Relaxed crystal structures

Na2CdS2 (P3221), relaxed in r2SCAN+rVV10:
{"group": "P3_221", "cell": {"a": 6.736, "c": 8.661}, "sites": [["Na", "3a", 0.9277, 0, "2/3"], ["Na", "3b", 0.4535, 0, "1/6"], ["Cd", "3a", 0.4308, 0, "2/3"], ["S", "6c", 0.3533, 0.3173, 0.7646]]}

Na2CdS2 (Ibam), relaxed in r2SCANh:
{"group": "Ibam", "cell": {"a": 6.895, "b": 10.758, "c": 6.358}, "sites": [["Na", "8j", 0.1331, 0.3594, 0], ["Cd", "4a", 0, 0, 0.25], ["S", "8j", 0.2317, 0.1133, 0]]}

Na2CdS2 (P2/m), relaxed in r2SCAN+rVV10:
{"group": "P2/m", "cell": {"a": 7.727, "b": 4.26, "c": 6.717, "beta": 88.67}, "sites": [["Na", "1a", 0, 0, 0], ["Na", "1e", 0.5, 0.5, 0], ["Na", "2n", 0.8387, 0.5, 0.6573], ["Cd", "2m", 0.3325, 0, 0.644], ["S", "2m", 0.352, 0, 0.2532], ["S", "2n", 0.1748, 0.5, 0.7663]]}

Na2CdS2 (P21/c), relaxed in r2SCAN+rVV10:
{"group": "P2_1/c", "cell": {"a": 9.909, "b": 7.158, "c": 6.578, "beta": 87.75}, "sites": [["Na", "4e", 0.223, 0.7396, -0.0197], ["Na", "4e", 0.3985, 0.1233, 0.3024], ["Cd", "4e", 0.118, 0.1281, 0.8347], ["S", "4e", 0.1084, 0.0314, 0.2265], ["S", "4e", 0.3446, 0.0058, 0.7216]]}
